Relaxed crystal structures

Rb4Ge3Si (P-43n), relaxed in r2SCAN:
{"group": "P-43n", "cell": {"a": 13.206}, "sites": [["Rb", "8e", 0.3345, 0.3345, 0.3345], ["Rb", "24i", 0.3351, 0.1401, 0.0653], ["Si", "8e", 0.0646, 0.0646, 0.0646], ["Ge", "24i", 0.063, 0.3178, 0.4252]]}

Rb7NaGe6Si2 (Pa-3), relaxed in r2SCAN:
{"group": "Pa-3", "cell": {"a": 13.156}, "sites": [["Na", "4a", 0, 0, 0], ["Rb", "4b", 0.5, 0.5, 0.5], ["Rb", "24d", 0.9566, 0.274, 0.3141], ["Si", "8c", 0.1981, 0.1981, 0.1981], ["Ge", "24d", 0.0578, 0.2061, 0.0747]]}

Rb7LiGe6Si2 (Pa-3), relaxed in r2SCAN:
{"group": "Pa-3", "cell": {"a": 13.046}, "sites": [["Li", "4a", 0, 0, 0], ["Rb", "4b", 0.5, 0.5, 0.5], ["Rb", "24d", 0.9541, 0.2727, 0.3112], ["Si", "8c", 0.1916, 0.1916, 0.1916], ["Ge", "24d", 0.0506, 0.1985, 0.0663]]}

CsK6NaGe6Si2 (Pa-3), relaxed in r2SCAN:
{"group": "Pa-3", "cell": {"a": 12.828}, "sites": [["Na", "4a", 0, 0, 0], ["Cs", "4b", 0.5, 0.5, 0.5], ["K", "24d", 0.9578, 0.2728, 0.3127], ["Si", "8c", 0.2012, 0.2012, 0.2012], ["Ge", "24d", 0.0562, 0.2087, 0.0754]]}

CsK6NaGe6Si2 (Pa-3), relaxed in HSEsol:
{"group": "Pa-3", "cell": {"a": 12.729}, "sites": [["Na", "4a", 0, 0, 0], ["Cs", "4b", 0.5, 0.5, 0.5], ["K", "24d", 0.9575, 0.2729, 0.3124], ["Si", "8c", 0.2019, 0.2019, 0.2019], ["Ge", "24d", 0.0568, 0.2094, 0.0755]]}

CsK6NaGe4Si4 (Pbca), relaxed in r2SCAN:
{"group": "Pbca", "cell": {"a": 12.818, "b": 12.796, "c": 12.826}, "sites": [["Na", "4a", 0, 0, 0], ["Cs", "4b", 0.5, 0.5, 0.5], ["K", "8c", 0.9601, 0.2734, 0.3114], ["K", "8c", 0.3124, 0.9604, 0.2746], ["K", "8c", 0.2727, 0.3124, 0.9617], ["Ge", "8c", 0.2047, 0.2036, 0.2054], ["Ge", "8c", 0.0557, 0.2067, 0.0746], ["Si", "8c", 0.0778, 0.0586, 0.2033], ["Si", "8c", 0.2033, 0.0764, 0.0608]]}

CsK6NaGe4Si4 (P21/c), relaxed in r2SCAN:
{"group": "P2_1/n", "cell": {"a": 11.559, "b": 8.475, "c": 11.682, "beta": 89.24}, "sites": [["Na", "2a", 0, 0, 0], ["Cs", "2d", 0, 0, 0.5], ["K", "4e", 0.8507, 0.5707, 0.1649], ["K", "4e", 0.3098, 0.0555, -0.0104], ["K", "4e", 0.3346, 0.1817, 0.3504], ["Ge", "4e", 0.0982, 0.07, 0.221], ["Ge", "4e", 0.8915, 0.1804, 0.1941], ["Si", "4e", 0.0671, 0.3048, 0.0968], ["Si", "4e", 0.0432, 0.3313, 0.2988]]}
